Relaxed structures from a DFT study of an adatom of H on free-standing monolayer 2H-WS2

They can include metastable forms and reference structures, such as a clean host or a free molecule. Learned potentials proposed many of the starting structures, and made any amorphous part.

A slab (HS162W81, net moment 1 μB), relaxed in r2SCAN+rVV10:
244
Lattice="28.5298 0 0 -14.2649 24.7075 0 0 0 19" pbc="T T F"
S -0.014 1.822 7.433
S 3.187 1.821 7.354
S 6.347 1.827 7.367
S 9.513 1.828 7.37
S 12.682 1.829 7.372
S 15.851 1.83 7.374
S 19.021 1.83 7.38
S 22.192 1.83 7.389
S 25.368 1.832 7.413
S -1.588 4.558 7.412
S 1.585 4.594 7.354
S 4.76 4.578 7.363
S 7.93 4.575 7.365
S 11.098 4.575 7.369
S 14.267 4.576 7.372
S 17.437 4.576 7.377
S 20.608 4.576 7.385
S 23.779 4.573 7.397
S -3.169 7.313 7.395
S -0.005 7.314 7.387
S 3.17 7.329 7.367
S 6.342 7.325 7.365
S 9.513 7.322 7.367
S 12.683 7.322 7.371
S 15.853 7.322 7.375
S 19.023 7.321 7.381
S 22.193 7.319 7.388
S -4.754 10.062 7.387
S -1.587 10.062 7.385
S 1.582 10.066 7.376
S 4.755 10.07 7.37
S 7.926 10.069 7.369
S 11.097 10.068 7.371
S 14.267 10.067 7.374
S 17.437 10.067 7.379
S 20.607 10.065 7.383
S -6.34 12.81 7.383
S -3.171 12.809 7.383
S -0.002 12.81 7.379
S 3.168 12.812 7.374
S 6.34 12.813 7.372
S 9.511 12.813 7.372
S 12.682 12.813 7.375
S 15.852 12.813 7.379
S 19.021 12.812 7.382
S -7.926 15.557 7.383
S -4.756 15.556 7.382
S -1.587 15.555 7.379
S 1.583 15.556 7.376
S 4.754 15.557 7.374
S 7.925 15.558 7.374
S 11.096 15.558 7.377
S 14.266 15.559 7.381
S 17.435 15.559 7.383
S -9.513 18.305 7.386
S -6.343 18.302 7.383
S -3.172 18.301 7.379
S -0.002 18.301 7.377
S 3.169 18.302 7.375
S 6.34 18.302 7.376
S 9.51 18.303 7.38
S 12.682 18.304 7.385
S 15.849 18.305 7.388
S -7.93 21.048 7.385
S -4.757 21.046 7.379
S -1.586 21.046 7.376
S 1.584 21.046 7.375
S 4.755 21.047 7.377
S 7.926 21.048 7.382
S 11.096 21.049 7.389
S -11.101 21.052 7.395
S 14.265 21.052 7.397
S -12.696 23.798 7.412
S -9.518 23.792 7.387
S -6.342 23.79 7.376
S -3.17 23.791 7.374
S 0 23.791 7.374
S 3.17 23.792 7.376
S 6.341 23.793 7.382
S 9.513 23.794 7.393
S 12.685 23.799 7.413
W 6.341 0.003 8.938
W 9.511 0 8.936
W 12.68 0 8.936
W 15.849 0 8.937
W 19.017 -0.001 8.942
W 4.763 2.746 8.925
W 7.928 2.746 8.93
W 11.097 2.746 8.932
W 14.265 2.745 8.935
W 17.433 2.745 8.939
W 20.601 2.745 8.947
W 1.62 2.766 8.888
W 3.175 5.497 8.925
W 6.345 5.493 8.926
W 9.512 5.492 8.929
W 12.681 5.491 8.933
W 15.85 5.491 8.937
W 19.019 5.491 8.943
W 1.588 8.236 8.938
W 4.757 8.238 8.93
W 7.927 8.238 8.929
W 11.096 8.237 8.932
W 14.266 8.236 8.936
W 17.435 8.236 8.941
W 20.605 8.236 8.947
W -6.34 10.981 8.947
W -3.169 10.98 8.947
W 0 10.98 8.943
W 3.17 10.982 8.936
W 6.341 10.982 8.932
W 9.511 10.982 8.933
W 12.681 10.982 8.936
W 15.85 10.981 8.94
W 19.02 10.981 8.944
W -7.925 13.726 8.945
W -4.755 13.726 8.945
W -1.585 13.726 8.943
W 1.585 13.726 8.939
W 4.755 13.726 8.936
W 7.925 13.726 8.935
W 11.095 13.726 8.937
W 14.265 13.726 8.941
W 17.435 13.727 8.944
W -9.51 16.472 8.947
W -6.34 16.472 8.945
W -3.17 16.471 8.943
W -0.001 16.471 8.94
W 3.169 16.471 8.937
W 6.339 16.471 8.937
W 9.509 16.471 8.939
W 12.68 16.471 8.943
W 15.85 16.472 8.946
W -7.926 19.218 8.947
W -4.756 19.217 8.943
W -1.586 19.217 8.94
W 1.584 19.216 8.938
W 4.753 19.216 8.939
W 7.923 19.215 8.942
W 11.093 19.214 8.947
W -6.34 21.963 8.943
W -3.17 21.962 8.939
W -0.001 21.962 8.937
W 3.168 21.961 8.939
W 6.337 21.961 8.943
W 3.166 0.008 8.952
W 22.186 -0.002 8.951
W 28.519 -0.002 9
W 23.766 2.745 8.96
W 26.937 2.737 9
W -3.17 5.488 8.965
W 0.005 5.483 8.952
W 22.189 5.49 8.953
W -4.755 8.235 8.952
W -1.584 8.235 8.951
W -11.096 19.218 8.952
W 14.264 19.216 8.953
W -12.682 21.963 8.965
W -9.51 21.964 8.951
W 9.507 21.96 8.951
W 12.675 21.955 8.96
W 11.088 24.703 8.969
S 3.168 1.849 10.491
S 6.343 1.836 10.495
S 9.511 1.833 10.495
S 12.679 1.831 10.497
S 15.847 1.83 10.5
S 19.013 1.829 10.505
S 22.176 1.827 10.515
S 25.33 1.826 10.534
S -1.58 4.591 10.534
S 1.6 4.565 10.491
S 4.761 4.579 10.485
S 7.927 4.578 10.491
S 11.095 4.577 10.494
S 14.263 4.576 10.498
S 17.431 4.575 10.502
S 20.599 4.575 10.51
S 23.767 4.577 10.523
S -3.169 7.326 10.518
S 0.009 7.32 10.508
S 3.177 7.32 10.495
S 6.343 7.321 10.491
S 9.511 7.321 10.492
S 12.679 7.321 10.496
S 15.848 7.321 10.5
S 19.017 7.321 10.506
S 22.187 7.322 10.513
S -4.755 10.068 10.511
S -1.582 10.068 10.51
S 1.589 10.066 10.501
S 4.758 10.066 10.495
S 7.926 10.066 10.494
S 11.095 10.065 10.496
S 14.264 10.065 10.5
S 17.433 10.066 10.504
S 20.603 10.067 10.508
S -6.34 12.812 10.508
S -3.169 12.812 10.508
S 0.002 12.812 10.504
S 3.171 12.811 10.499
S 6.34 12.81 10.497
S 9.509 12.81 10.498
S 12.679 12.81 10.5
S 15.849 12.81 10.504
S 19.019 12.811 10.507
S -7.925 15.556 10.508
S -4.754 15.557 10.507
S -1.584 15.557 10.504
S 1.585 15.556 10.501
S 4.754 15.555 10.499
S 7.923 15.554 10.5
S 11.093 15.554 10.502
S 14.263 15.554 10.506
S 17.435 15.555 10.508
S -9.508 18.301 10.511
S -6.339 18.302 10.507
S -3.169 18.302 10.504
S 0 18.302 10.502
S 3.169 18.301 10.501
S 6.337 18.299 10.502
S 9.506 18.297 10.505
S 12.677 18.297 10.51
S 15.85 18.298 10.513
S -11.09 21.045 10.518
S -7.922 21.049 10.51
S -4.754 21.049 10.504
S -1.585 21.048 10.501
S 1.583 21.047 10.501
S 4.751 21.045 10.503
S 7.918 21.042 10.507
S 11.086 21.037 10.515
S 14.262 21.04 10.523
S -12.664 23.789 10.534
S -9.506 23.801 10.508
S -6.338 23.796 10.501
S -3.17 23.794 10.499
S -0.002 23.793 10.499
S 3.166 23.791 10.502
S 6.332 23.789 10.507
S 9.496 23.785 10.521
S 12.661 23.769 10.534
S -0.093 1.777 10.667
H 27.549 1.264 11.646

A slab (HS72W36, charge -1), relaxed in rev-vdW-DF2:
109
Lattice="19.0394 0 0 -9.5197 16.4886 0 0 0 19" pbc="T T F"
S 3.195 1.822 7.308
S 6.356 1.827 7.341
S 1.589 4.604 7.307
S 4.768 4.585 7.333
S 7.942 4.581 7.349
S 3.175 7.339 7.34
S 6.351 7.335 7.349
S -0.036 1.811 7.374
S 9.525 1.83 7.358
S 12.7 1.83 7.37
S 15.891 1.832 7.409
S -1.588 4.548 7.392
S 11.114 4.579 7.365
S 14.289 4.574 7.378
S -3.169 7.315 7.377
S -0.007 7.323 7.358
S 9.525 7.331 7.361
S 12.698 7.327 7.37
S -4.761 10.076 7.371
S -1.59 10.075 7.365
S 1.584 10.08 7.356
S 4.761 10.083 7.357
S 7.936 10.084 7.365
S 11.108 10.082 7.371
S -6.356 12.835 7.378
S -3.177 12.823 7.366
S -0.001 12.824 7.362
S 3.175 12.828 7.365
S 6.348 12.832 7.37
S 9.519 12.835 7.378
S -7.961 15.587 7.393
S -4.769 15.57 7.359
S -1.586 15.569 7.357
S 1.591 15.573 7.366
S 4.768 15.577 7.379
S 7.945 15.594 7.408
W 1.596 2.755 8.823
W 3.171 0.024 8.927
W 6.346 0.002 8.926
W 9.517 -0.001 8.934
W 12.691 -0.001 8.948
W 4.762 2.747 8.901
W 7.932 2.747 8.925
W 11.105 2.745 8.939
W 0.02 5.483 8.925
W 3.173 5.499 8.901
W 6.349 5.498 8.917
W 9.521 5.496 8.933
W 12.696 5.494 8.946
W -4.756 8.243 8.946
W -1.582 8.244 8.941
W 1.587 8.243 8.925
W 4.759 8.244 8.925
W 7.933 8.246 8.932
W 11.108 8.245 8.941
W -6.346 10.996 8.947
W -3.172 10.993 8.943
W 0 10.992 8.937
W 3.171 10.991 8.934
W 6.343 10.993 8.939
W 9.52 10.996 8.946
W -4.759 13.745 8.942
W -1.588 13.741 8.937
W 1.584 13.739 8.939
W 4.758 13.739 8.948
W -0.017 0.04 9.018
W -1.56 2.713 9.019
W 14.274 2.745 8.953
W 15.869 5.486 8.958
W 7.928 13.737 8.953
W 11.099 13.748 8.959
W 6.339 16.484 8.976
S 6.334 1.837 10.495
S 9.511 1.832 10.508
S 12.681 1.83 10.525
S 3.135 1.865 10.471
S 1.595 4.532 10.471
S -1.567 4.596 10.537
S 4.755 4.578 10.477
S 7.927 4.58 10.5
S 11.102 4.579 10.513
S 14.276 4.577 10.53
S -3.166 7.329 10.521
S 0.013 7.316 10.502
S 3.171 7.316 10.495
S 6.343 7.323 10.499
S 9.516 7.326 10.51
S 12.693 7.328 10.519
S -4.758 10.077 10.519
S -1.582 10.076 10.517
S 1.587 10.069 10.507
S 4.756 10.069 10.507
S 7.93 10.073 10.513
S 11.106 10.077 10.519
S -6.343 12.83 10.522
S -3.171 12.828 10.517
S -0.002 12.823 10.512
S 3.167 12.818 10.515
S 6.338 12.815 10.525
S 9.515 12.823 10.53
S -7.911 15.581 10.538
S -4.765 15.59 10.504
S -1.593 15.577 10.507
S 1.578 15.57 10.515
S 4.743 15.563 10.535
S 15.841 1.824 10.555
S 7.914 15.555 10.554
S -0.156 1.742 10.771
H 17.895 1.167 11.693

A slab (HS162W81, charge -1), relaxed in r2SCAN+rVV10:
244
Lattice="28.5298 0 0 -14.2649 24.7075 0 0 0 19" pbc="T T F"
S 3.194 1.819 7.324
S 1.587 4.602 7.324
S -0.036 1.809 7.4
S 6.35 1.826 7.358
S 9.513 1.828 7.371
S 12.682 1.829 7.375
S 15.852 1.829 7.38
S 19.022 1.828 7.386
S 22.194 1.826 7.395
S 25.382 1.83 7.434
S -1.586 4.543 7.416
S 4.763 4.58 7.351
S 7.931 4.575 7.364
S 11.098 4.575 7.373
S 14.268 4.575 7.378
S 17.439 4.574 7.383
S 20.611 4.573 7.391
S 23.784 4.567 7.401
S -3.164 7.304 7.397
S -0.005 7.314 7.377
S 3.171 7.331 7.358
S 6.343 7.326 7.364
S 9.513 7.322 7.371
S 12.683 7.322 7.376
S 15.854 7.321 7.381
S 19.025 7.319 7.386
S 22.196 7.315 7.392
S -4.752 10.06 7.388
S -1.586 10.062 7.383
S 1.582 10.068 7.373
S 4.755 10.07 7.371
S 7.926 10.069 7.373
S 11.097 10.068 7.376
S 14.268 10.068 7.38
S 17.438 10.066 7.384
S 20.609 10.064 7.387
S -6.339 12.81 7.386
S -3.17 12.809 7.384
S -0.002 12.811 7.379
S 3.168 12.813 7.375
S 6.34 12.814 7.375
S 9.511 12.814 7.378
S 12.682 12.815 7.381
S 15.852 12.814 7.384
S 19.022 12.812 7.386
S -7.926 15.559 7.386
S -4.756 15.556 7.384
S -1.587 15.556 7.381
S 1.583 15.557 7.378
S 4.754 15.558 7.378
S 7.925 15.559 7.38
S 11.096 15.561 7.383
S 14.266 15.562 7.386
S 17.435 15.561 7.387
S -9.514 18.308 7.389
S -6.343 18.303 7.385
S -3.172 18.301 7.381
S -0.002 18.301 7.379
S 3.169 18.302 7.379
S 6.339 18.303 7.381
S 9.51 18.305 7.386
S 12.681 18.309 7.391
S 15.848 18.31 7.392
S -7.929 21.049 7.384
S -4.756 21.046 7.38
S -1.586 21.045 7.378
S 1.584 21.046 7.379
S 4.755 21.047 7.382
S 7.926 21.049 7.39
S -11.106 21.061 7.397
S 11.094 21.053 7.395
S 14.262 21.059 7.401
S -12.709 23.808 7.416
S -9.519 23.791 7.378
S -6.339 23.789 7.373
S -3.169 23.79 7.375
S 0 23.791 7.378
S 3.17 23.791 7.381
S 6.342 23.792 7.39
S 9.516 23.796 7.403
S 12.69 23.812 7.434
W 1.6 2.754 8.823
W 3.169 0.025 8.933
W 6.34 0.002 8.93
W 9.51 -0.001 8.935
W 12.679 -0.001 8.938
W 15.848 -0.002 8.942
W 19.017 -0.002 8.948
W 4.758 2.744 8.907
W 7.925 2.745 8.928
W 11.095 2.744 8.935
W 14.265 2.744 8.94
W 17.434 2.743 8.945
W 0.022 5.478 8.933
W 3.171 5.493 8.907
W 6.343 5.492 8.92
W 9.511 5.49 8.932
W 12.681 5.49 8.938
W 15.851 5.49 8.943
W 19.021 5.489 8.948
W -1.579 8.233 8.948
W 1.587 8.235 8.93
W 4.754 8.236 8.928
W 7.925 8.237 8.932
W 11.096 8.236 8.937
W 14.266 8.236 8.941
W 17.437 8.235 8.946
W -6.337 10.98 8.949
W -3.167 10.979 8.948
W 0.001 10.981 8.941
W 3.17 10.981 8.935
W 6.339 10.982 8.935
W 9.51 10.982 8.938
W 12.681 10.982 8.941
W 15.851 10.982 8.945
W 19.022 10.981 8.947
W -7.923 13.727 8.948
W -4.754 13.726 8.947
W -1.584 13.726 8.944
W 1.585 13.727 8.94
W 4.754 13.727 8.938
W 7.924 13.727 8.94
W 11.095 13.728 8.943
W 14.266 13.729 8.946
W 17.436 13.728 8.948
W -9.51 16.475 8.949
W -6.339 16.473 8.947
W -3.17 16.472 8.945
W -0.001 16.471 8.942
W 3.168 16.471 8.941
W 6.338 16.471 8.942
W 9.508 16.472 8.945
W 12.679 16.474 8.949
W -7.925 19.221 8.948
W -4.755 19.218 8.944
W -1.586 19.216 8.942
W 1.583 19.216 8.942
W 4.752 19.216 8.943
W 7.921 19.215 8.948
W -9.509 21.968 8.948
W -6.34 21.964 8.941
W -3.17 21.962 8.94
W -0.001 21.961 8.941
W 3.167 21.96 8.943
W 6.336 21.96 8.949
W -0.018 0.04 9.031
W -1.559 2.71 9.031
W 20.604 2.741 8.953
W 23.767 2.742 8.965
W 22.194 5.487 8.957
W 25.363 5.48 8.967
W -4.749 8.231 8.953
W 20.608 8.234 8.95
W 15.85 16.476 8.95
W -11.096 19.224 8.954
W 11.091 19.218 8.953
W 14.264 19.222 8.957
W 9.505 21.96 8.96
W 12.673 21.957 8.965
W 15.842 21.971 8.968
W 7.921 24.705 8.96
W 11.085 24.702 8.986
S 6.33 1.836 10.487
S 9.506 1.832 10.495
S 12.677 1.83 10.5
S 15.847 1.829 10.504
S 19.014 1.828 10.511
S 22.178 1.826 10.525
S 3.132 1.865 10.463
S 1.596 4.525 10.463
S -1.565 4.592 10.533
S 4.752 4.574 10.469
S 7.921 4.576 10.489
S 11.093 4.575 10.497
S 14.263 4.574 10.502
S 17.433 4.574 10.507
S 20.603 4.573 10.514
S 23.773 4.573 10.528
S -3.161 7.321 10.516
S 0.015 7.309 10.496
S 3.17 7.309 10.487
S 6.338 7.317 10.489
S 9.508 7.32 10.495
S 12.679 7.32 10.5
S 15.849 7.32 10.505
S 19.02 7.32 10.51
S 22.193 7.32 10.515
S -4.751 10.065 10.512
S -1.578 10.065 10.509
S 1.589 10.061 10.498
S 4.754 10.062 10.495
S 7.923 10.064 10.497
S 11.094 10.065 10.5
S 14.264 10.066 10.504
S 17.436 10.066 10.508
S 20.607 10.066 10.511
S -6.338 12.811 10.51
S -3.167 12.811 10.509
S 0.003 12.81 10.504
S 3.17 12.809 10.5
S 6.338 12.809 10.5
S 9.508 12.81 10.502
S 12.679 12.811 10.505
S 15.85 12.812 10.508
S 19.021 12.812 10.51
S -7.924 15.558 10.51
S -4.754 15.557 10.509
S -1.584 15.556 10.506
S 1.585 15.555 10.503
S 4.753 15.555 10.503
S 7.922 15.555 10.504
S 11.093 15.556 10.507
S 14.264 15.557 10.51
S 17.436 15.558 10.511
S -9.509 18.306 10.512
S -6.339 18.304 10.509
S -3.17 18.303 10.506
S -0.001 18.301 10.504
S 3.167 18.3 10.504
S 6.335 18.299 10.507
S 9.505 18.298 10.511
S 12.677 18.301 10.514
S 15.851 18.305 10.516
S -1.586 21.047 10.503
S 1.582 21.046 10.504
S 4.749 21.044 10.508
S 7.916 21.041 10.514
S 11.085 21.039 10.525
S 14.261 21.047 10.528
S -11.091 21.055 10.517
S -7.922 21.054 10.509
S -4.755 21.05 10.504
S -12.656 23.802 10.533
S -9.513 23.812 10.497
S -6.343 23.798 10.498
S -3.172 23.794 10.5
S -0.003 23.792 10.503
S 3.165 23.79 10.507
S 6.33 23.788 10.514
S 9.491 23.782 10.533
S 25.332 1.822 10.551
S 12.659 23.772 10.551
S -0.163 1.736 10.781
H 27.393 1.173 11.676
